Relaxed structures: Pnma CaH2(001) on Pm-3m CsBr(110)

6 cells of CaH2(001) on 5 of CsBr(110), with [100] along [1-10]; the film is strained by +2.6% and +0.5% in the plane and −0.5% along its normal. The learned potential PET-MAD placed the film on the substrate, for up to three pairs of terminations. DFT then relaxed up to 6 Å on each side of the interface, with the rest of the substrate held and the rest of the film rigid, and the same atoms of each slab alone.

The interface (30 Br, 72 Ca, 30 Cs and 144 H atoms), relaxed in r2SCAN+rVV10:
276
Lattice="0 6.04 0 -21.3545 0 0 0 0 50.4" pbc="T T F"
Cs -17.083 3.019 7.075
Cs -12.812 3.019 7.075
Cs -8.541 3.019 7.075
Cs -4.271 3.019 7.075
Cs 0 3.019 7.075
Br -19.22 6.035 7.062
Br -14.949 6.035 7.062
Br -10.678 6.035 7.062
Br -6.407 6.035 7.062
Br -2.136 6.035 7.062
Cs -21.344 0.009 10.086
Cs -17.073 0.009 10.086
Cs -12.802 0.009 10.086
Cs -8.531 0.009 10.086
Cs -4.26 0.009 10.086
Br -19.228 3.018 10.08
Br -14.957 3.018 10.08
Br -10.686 3.018 10.08
Br -6.415 3.018 10.08
Br -2.144 3.018 10.08
Br -19.219 0 13.115
Br -14.948 0 13.115
Br -10.677 0 13.115
Br -6.406 0 13.115
Br -2.135 0 13.115
Cs -17.084 3.02 13.115
Cs -12.813 3.02 13.115
Cs -8.542 3.02 13.115
Cs -4.271 3.02 13.115
Cs 0 3.02 13.115
Cs -17.084 0 16.135
Cs -12.813 0 16.135
Cs -8.542 0 16.135
Cs -4.271 0 16.135
Cs 0 0 16.135
Br -19.219 3.02 16.135
Br -14.948 3.02 16.135
Br -10.677 3.02 16.135
Br -6.406 3.02 16.135
Br -2.135 3.02 16.135
Cs -21.341 2.987 19.115
Cs -17.065 3.025 19.144
Cs -8.557 3.029 19.147
Cs -4.281 2.989 19.113
Br -2.134 6.004 19.13
Br -14.933 0.028 19.182
Br -10.688 0.029 19.183
Cs -12.811 3.051 19.171
Br -19.199 6.029 19.152
Br -6.423 6.031 19.153
Br -2.133 2.927 22.041
Br -19.183 3.005 22.109
Br -6.438 3.011 22.115
Cs -12.808 0.072 22.248
Cs -4.245 5.921 22.186
Cs -0.017 5.92 22.184
Cs -17.084 6.029 22.214
Cs -8.534 6.034 22.215
Br -14.891 3.143 22.285
Br -10.724 3.147 22.291
H -3.931 1.365 24.649
H -0.303 1.367 24.647
H -14.534 1.222 24.669
H -11.049 1.219 24.667
H -18.059 1.308 24.679
H -7.527 1.304 24.679
Ca -12.792 2.712 24.914
Ca -2.117 2.741 24.947
H -19.919 5.066 24.916
H -5.667 5.063 24.918
H -2.116 5.091 24.876
Ca -19.865 2.735 24.957
Ca -16.299 2.719 24.957
Ca -9.285 2.718 24.955
Ca -5.723 2.734 24.957
H -16.37 5.01 24.964
H -12.794 4.982 24.968
H -9.216 5.008 24.964
H -18.101 3.437 26.07
H -14.545 3.409 26.071
H -11.039 3.407 26.07
H -7.486 3.435 26.07
H -3.908 3.46 26.054
H -0.325 3.461 26.054
Ca -18.124 5.69 26.287
Ca -14.566 5.666 26.287
Ca -11.02 5.665 26.286
Ca -7.462 5.688 26.287
Ca -3.899 5.711 26.274
Ca -0.333 5.712 26.273
H -19.902 1.394 26.835
H -16.334 1.39 26.847
H -12.792 1.389 26.831
H -9.253 1.389 26.846
H -5.685 1.393 26.836
H -2.116 1.396 26.823
H -19.905 4.415 27.704
H -16.343 4.403 27.717
H -12.793 4.405 27.728
H -9.242 4.403 27.718
H -5.681 4.415 27.705
H -2.116 4.423 27.695
Ca -14.564 2.643 28.189
Ca -11.021 2.643 28.189
Ca -18.12 2.654 28.188
Ca -7.465 2.654 28.188
Ca -3.9 2.665 28.179
Ca -0.331 2.665 28.179
H -18.131 0.361 28.434
H -14.571 0.354 28.437
H -11.015 0.354 28.436
H -7.456 0.361 28.434
H -3.895 0.367 28.427
H -0.336 0.367 28.427
H -19.91 2.088 29.408
H -16.349 2.082 29.415
H -12.793 2.078 29.417
H -9.237 2.082 29.415
H -5.676 2.088 29.408
H -2.116 2.091 29.403
Ca -19.911 5.839 29.655
Ca -16.352 5.839 29.655
Ca -12.793 5.839 29.655
Ca -9.234 5.839 29.655
Ca -5.675 5.839 29.655
Ca -2.116 5.839 29.655
H -18.131 4.086 30.08
H -14.572 4.086 30.08
H -11.013 4.086 30.08
H -7.454 4.086 30.08
H -3.895 4.086 30.08
H -0.336 4.086 30.08
H -18.132 1.065 31.09
H -14.573 1.065 31.09
H -11.014 1.065 31.09
H -7.454 1.065 31.09
H -3.895 1.065 31.09
H -0.336 1.065 31.09
Ca -19.911 2.819 31.514
Ca -16.352 2.819 31.514
Ca -12.793 2.819 31.514
Ca -9.234 2.819 31.514
Ca -5.675 2.819 31.514
Ca -2.116 2.819 31.514
H -19.911 5.11 31.781
H -16.352 5.11 31.781
H -12.793 5.11 31.781
H -9.234 5.11 31.781
H -5.675 5.11 31.781
H -2.116 5.11 31.781
H -18.132 3.4 32.754
H -14.573 3.4 32.754
H -11.013 3.4 32.754
H -7.454 3.4 32.754
H -3.895 3.4 32.754
H -0.336 3.4 32.754
Ca -18.131 5.691 33.021
Ca -14.572 5.691 33.021
Ca -11.013 5.691 33.021
Ca -7.454 5.691 33.021
Ca -3.895 5.691 33.021
Ca -0.336 5.691 33.021
H -19.911 1.404 33.446
H -16.352 1.404 33.446
H -12.793 1.404 33.446
H -9.234 1.404 33.446
H -5.675 1.404 33.446
H -2.116 1.404 33.446
H -19.911 4.425 34.456
H -16.352 4.425 34.456
H -12.793 4.425 34.456
H -9.234 4.425 34.456
H -5.675 4.425 34.456
H -2.115 4.425 34.456
Ca -18.131 2.67 34.88
Ca -14.572 2.67 34.88
Ca -11.013 2.67 34.88
Ca -7.454 2.67 34.88
Ca -3.895 2.67 34.88
Ca -0.336 2.67 34.88
H -18.132 0.38 35.147
H -14.573 0.38 35.147
H -11.013 0.38 35.147
H -7.454 0.38 35.147
H -3.895 0.38 35.147
H -0.336 0.38 35.147
H -19.911 2.09 36.119
H -16.352 2.09 36.119
H -12.793 2.09 36.119
H -9.234 2.09 36.119
H -5.675 2.09 36.119
H -2.116 2.09 36.119
Ca -19.911 5.839 36.387
Ca -16.352 5.839 36.387
Ca -12.793 5.839 36.387
Ca -9.234 5.839 36.387
Ca -5.675 5.839 36.387
Ca -2.116 5.839 36.387
H -18.131 4.086 36.811
H -14.572 4.086 36.811
H -11.013 4.086 36.811
H -7.454 4.086 36.811
H -3.895 4.086 36.811
H -0.336 4.086 36.811
H -18.132 1.065 37.822
H -14.573 1.065 37.822
H -11.014 1.065 37.822
H -7.454 1.065 37.822
H -3.895 1.065 37.822
H -0.336 1.065 37.822
Ca -19.911 2.819 38.246
Ca -16.352 2.819 38.246
Ca -12.793 2.819 38.246
Ca -9.234 2.819 38.246
Ca -5.675 2.819 38.246
Ca -2.116 2.819 38.246
H -19.911 5.11 38.513
H -16.352 5.11 38.513
H -12.793 5.11 38.513
H -9.234 5.11 38.513
H -5.675 5.11 38.513
H -2.116 5.11 38.513
H -18.131 3.39 39.465
H -14.572 3.39 39.465
H -11.013 3.39 39.465
H -7.454 3.39 39.465
H -3.895 3.39 39.465
H -0.336 3.39 39.465
Ca -18.132 5.698 39.699
Ca -14.573 5.698 39.699
Ca -11.014 5.698 39.699
Ca -7.455 5.698 39.699
Ca -3.895 5.698 39.699
Ca -0.336 5.698 39.699
H -19.91 1.378 40.146
H -16.351 1.378 40.146
H -12.792 1.378 40.146
H -9.233 1.378 40.146
H -5.674 1.378 40.146
H -2.115 1.378 40.146
H -19.914 4.399 41.063
H -16.355 4.399 41.063
H -12.796 4.399 41.063
H -9.236 4.399 41.063
H -5.678 4.399 41.063
H -2.118 4.399 41.063
Ca -18.133 2.71 41.669
Ca -14.574 2.71 41.669
Ca -11.014 2.71 41.669
Ca -7.455 2.71 41.669
Ca -3.896 2.71 41.669
Ca -0.337 2.71 41.669
H -18.131 0.449 41.763
H -14.572 0.449 41.763
H -11.013 0.449 41.763
H -7.454 0.449 41.763
H -3.895 0.449 41.763
H -0.336 0.449 41.763
H -19.914 1.992 42.922
H -16.355 1.992 42.922
H -12.796 1.992 42.922
H -9.237 1.992 42.922
H -5.678 1.992 42.922
H -2.119 1.992 42.922
Ca -19.91 5.777 42.871
Ca -16.351 5.777 42.871
Ca -12.792 5.777 42.871
Ca -9.233 5.777 42.871
Ca -5.673 5.777 42.871
Ca -2.114 5.777 42.871
H -18.13 4.504 43.359
H -14.571 4.504 43.359
H -11.012 4.504 43.359
H -7.453 4.504 43.359
H -3.894 4.504 43.359
H -0.335 4.504 43.359

The strained slab of Pnma CaH2(001) alone (72 Ca and 144 H atoms), relaxed in r2SCAN+rVV10:
216
Lattice="0 6.04 0 -21.3545 0 0 0 0 32" pbc="T T F"
H -18.131 1.451 6.6
H -14.572 1.45 6.6
H -11.013 1.451 6.6
H -7.454 1.451 6.6
H -3.895 1.451 6.6
H -0.336 1.451 6.6
H -19.911 4.997 7.01
H -16.352 4.997 7.009
H -12.793 4.997 7.009
H -9.234 4.997 7.009
H -5.675 4.997 7.01
H -2.116 4.997 7.009
Ca -19.911 2.744 7.075
Ca -16.352 2.744 7.075
Ca -12.793 2.744 7.075
Ca -9.233 2.744 7.075
Ca -5.674 2.744 7.075
Ca -2.115 2.744 7.075
H -18.131 3.445 8.172
H -14.572 3.445 8.172
H -11.013 3.445 8.172
H -7.454 3.445 8.172
H -3.895 3.445 8.172
H -0.336 3.445 8.172
Ca -18.131 5.71 8.274
Ca -14.572 5.71 8.274
Ca -11.013 5.71 8.274
Ca -7.454 5.71 8.274
Ca -3.895 5.71 8.275
Ca -0.336 5.71 8.274
H -19.911 1.374 8.873
H -16.352 1.374 8.873
H -12.793 1.374 8.873
H -9.234 1.374 8.872
H -5.675 1.374 8.873
H -2.116 1.374 8.873
H -19.911 4.383 9.773
H -16.352 4.383 9.773
H -12.793 4.383 9.773
H -9.234 4.383 9.773
H -5.674 4.383 9.773
H -2.115 4.384 9.773
Ca -18.132 2.658 10.259
Ca -14.573 2.658 10.259
Ca -11.014 2.658 10.259
Ca -7.454 2.658 10.259
Ca -3.895 2.658 10.259
Ca -0.336 2.658 10.259
H -18.131 0.352 10.461
H -14.572 0.352 10.461
H -11.013 0.352 10.461
H -7.454 0.352 10.461
H -3.895 0.352 10.461
H -0.336 0.352 10.462
H -19.911 2.07 11.459
H -16.352 2.07 11.459
H -12.793 2.07 11.459
H -9.234 2.07 11.459
H -5.675 2.07 11.459
H -2.116 2.07 11.459
Ca -19.911 5.827 11.695
Ca -16.352 5.827 11.695
Ca -12.793 5.827 11.695
Ca -9.234 5.827 11.695
Ca -5.675 5.827 11.695
Ca -2.116 5.827 11.695
H -18.131 4.074 12.119
H -14.572 4.074 12.119
H -11.013 4.074 12.119
H -7.454 4.074 12.119
H -3.895 4.074 12.119
H -0.336 4.074 12.119
H -18.131 1.054 13.13
H -14.572 1.054 13.13
H -11.013 1.054 13.13
H -7.454 1.054 13.13
H -3.895 1.054 13.13
H -0.336 1.054 13.13
Ca -19.911 2.807 13.554
Ca -16.352 2.807 13.554
Ca -12.793 2.807 13.554
Ca -9.234 2.807 13.554
Ca -5.675 2.807 13.554
Ca -2.116 2.807 13.554
H -19.911 5.098 13.821
H -16.352 5.098 13.821
H -12.793 5.098 13.821
H -9.234 5.098 13.821
H -5.675 5.098 13.821
H -2.116 5.098 13.821
H -18.131 3.388 14.793
H -14.572 3.388 14.793
H -11.013 3.388 14.793
H -7.454 3.388 14.793
H -3.895 3.388 14.793
H -0.336 3.388 14.793
Ca -18.131 5.679 15.061
Ca -14.572 5.679 15.061
Ca -11.013 5.679 15.061
Ca -7.454 5.679 15.061
Ca -3.895 5.679 15.061
Ca -0.336 5.679 15.061
H -19.911 1.393 15.485
H -16.352 1.393 15.485
H -12.793 1.393 15.485
H -9.234 1.393 15.485
H -5.675 1.393 15.485
H -2.116 1.393 15.485
H -19.911 4.413 16.495
H -16.352 4.413 16.495
H -12.793 4.413 16.495
H -9.233 4.413 16.495
H -5.674 4.413 16.495
H -2.115 4.413 16.495
Ca -18.131 2.659 16.919
Ca -14.572 2.659 16.919
Ca -11.013 2.659 16.919
Ca -7.454 2.659 16.919
Ca -3.895 2.659 16.919
Ca -0.336 2.659 16.919
H -18.131 0.368 17.187
H -14.572 0.368 17.187
H -11.013 0.368 17.187
H -7.454 0.368 17.187
H -3.895 0.368 17.187
H -0.336 0.368 17.187
H -19.911 2.078 18.159
H -16.352 2.078 18.159
H -12.793 2.078 18.159
H -9.234 2.078 18.159
H -5.675 2.078 18.159
H -2.116 2.078 18.159
Ca -19.911 5.827 18.426
Ca -16.352 5.827 18.426
Ca -12.793 5.827 18.426
Ca -9.234 5.827 18.426
Ca -5.675 5.827 18.426
Ca -2.116 5.827 18.426
H -18.131 4.074 18.85
H -14.572 4.074 18.85
H -11.013 4.074 18.85
H -7.454 4.074 18.85
H -3.895 4.074 18.85
H -0.336 4.074 18.85
H -18.131 1.054 19.861
H -14.572 1.054 19.861
H -11.013 1.054 19.861
H -7.454 1.054 19.861
H -3.895 1.054 19.861
H -0.336 1.054 19.861
Ca -19.911 2.807 20.285
Ca -16.352 2.807 20.285
Ca -12.793 2.807 20.285
Ca -9.234 2.807 20.285
Ca -5.675 2.807 20.285
Ca -2.116 2.807 20.285
H -19.911 5.098 20.552
H -16.352 5.098 20.552
H -12.793 5.098 20.552
H -9.234 5.098 20.552
H -5.675 5.098 20.552
H -2.116 5.098 20.552
H -18.131 3.379 21.505
H -14.572 3.379 21.505
H -11.013 3.379 21.505
H -7.454 3.379 21.505
H -3.895 3.379 21.505
H -0.336 3.379 21.505
Ca -18.132 5.686 21.738
Ca -14.573 5.686 21.738
Ca -11.014 5.686 21.738
Ca -7.454 5.686 21.738
Ca -3.895 5.686 21.738
Ca -0.336 5.686 21.738
H -19.91 1.367 22.186
H -16.351 1.367 22.186
H -12.792 1.367 22.186
H -9.233 1.367 22.186
H -5.674 1.367 22.186
H -2.115 1.367 22.186
H -19.914 4.388 23.102
H -16.355 4.388 23.102
H -12.796 4.388 23.102
H -9.236 4.388 23.102
H -5.677 4.388 23.102
H -2.118 4.388 23.102
Ca -18.133 2.698 23.708
Ca -14.573 2.698 23.708
Ca -11.014 2.698 23.708
Ca -7.455 2.698 23.708
Ca -3.896 2.698 23.708
Ca -0.337 2.698 23.708
H -18.131 0.438 23.803
H -14.572 0.438 23.803
H -11.013 0.438 23.803
H -7.454 0.438 23.803
H -3.895 0.438 23.803
H -0.336 0.438 23.803
Ca -19.91 5.765 24.911
Ca -16.351 5.765 24.911
Ca -12.792 5.765 24.911
Ca -9.232 5.765 24.911
Ca -5.673 5.765 24.911
Ca -2.114 5.765 24.911
H -19.914 1.98 24.961
H -16.355 1.98 24.961
H -12.796 1.98 24.961
H -9.236 1.98 24.961
H -5.677 1.98 24.961
H -2.118 1.98 24.961
H -18.13 4.492 25.398
H -14.571 4.492 25.398
H -11.012 4.492 25.398
H -7.453 4.492 25.398
H -3.894 4.492 25.398
H -0.335 4.492 25.398
